Relaxed structures from a DFT study of the recoil ejection of SiCl3 from the surface of initially bare Si(100), with buckled dimers (p(2×2)), then modified (added Cl: 10.2 per nm²)

They can include metastable forms, forms that only their symmetry keeps from distorting, and reference structures, such as a clean host or a free molecule. Many lattices were held, and may come from another functional. Learned potentials proposed many of the starting structures, and made any amorphous part.

A slab (12 Cl, 16 H and 56 Si atoms), relaxed in r2SCAN with the first 32 atoms held:
84
Lattice="10.8715 0 0 0 10.8715 0 0 0 27" pbc="T T F"
H 0.814 0.797 2.007
H 6.227 0.815 2
H 1.92 1.904 2.007
H 7.338 1.927 2
H 3.515 3.532 2.007
H 8.969 3.509 2
H 4.622 4.638 2.007
H 10.08 4.62 2
H 6.25 6.233 2.007
H 0.791 6.251 2
H 7.356 7.339 2.007
H 1.903 7.362 2
H 3.533 8.945 2
H 8.951 8.968 2.007
H 4.644 10.056 2
H 10.057 10.074 2.007
Si 0 0 2.929
Si 5.436 0 2.929
Si 2.718 2.718 2.929
Si 8.154 2.718 2.929
Si 0 5.436 2.929
Si 5.436 5.436 2.929
Si 2.718 8.154 2.929
Si 8.154 8.154 2.929
Si 4.077 1.359 4.287
Si 9.513 1.359 4.287
Si 1.359 4.077 4.287
Si 6.795 4.077 4.287
Si 4.077 6.795 4.287
Si 9.513 6.795 4.287
Si 1.359 9.513 4.287
Si 6.795 9.513 4.287
Si 5.429 2.709 5.638
Si 8.153 5.424 5.632
Si 2.704 5.488 5.625
Si 0.014 8.15 5.645
Si 8.168 10.851 5.605
Si 10.866 2.734 5.653
Si 5.412 8.162 5.681
Si 2.743 10.836 5.669
Si 6.793 1.292 6.949
Si 4.048 4.121 6.932
Si 1.383 1.36 6.961
Si 9.502 4.101 7.028
Si 6.773 6.748 6.98
Si 1.417 6.876 7.047
Si 9.517 9.51 6.969
Si 4.072 9.495 7.143
Si 0.011 0.02 8.296
Si 8.114 2.658 8.298
Si 2.728 2.75 8.289
Si 0.039 5.499 8.323
Si 8.114 8.137 8.268
Si 5.417 5.394 8.358
Si 5.487 0.001 8.459
Si 2.714 8.173 8.615
Si 4.572 1.905 9.545
Si 6.31 3.523 9.479
Si 9.405 1.263 9.639
Si 9.656 7.007 9.592
Si 1.257 4.02 9.661
Si 6.803 9.389 9.764
Si 4.048 6.538 9.872
Si 1.394 9.827 9.886
Si 0.077 2.418 10.905
Cl 8.69 5.747 10.893
Si 10.43 8.787 10.949
Si 8.593 10.356 10.944
Si 2.917 4.751 11.114
Si 5.384 8.033 11.121
Si 1.778 0.876 11.414
Cl 6.705 3.575 11.517
Si 3.634 2.41 11.625
Cl 4.057 9.367 11.979
Cl 10.28 3.195 12.689
Cl 6.353 7.208 12.717
Cl 10.6 8.003 12.84
Cl 8.112 0.039 12.861
Cl 2.33 5.676 12.857
Cl 1.33 0.081 13.268
Si 4.243 2.423 13.927
Cl 5.521 3.908 14.487
Cl 5.015 0.652 14.557
Cl 2.52 2.788 14.953
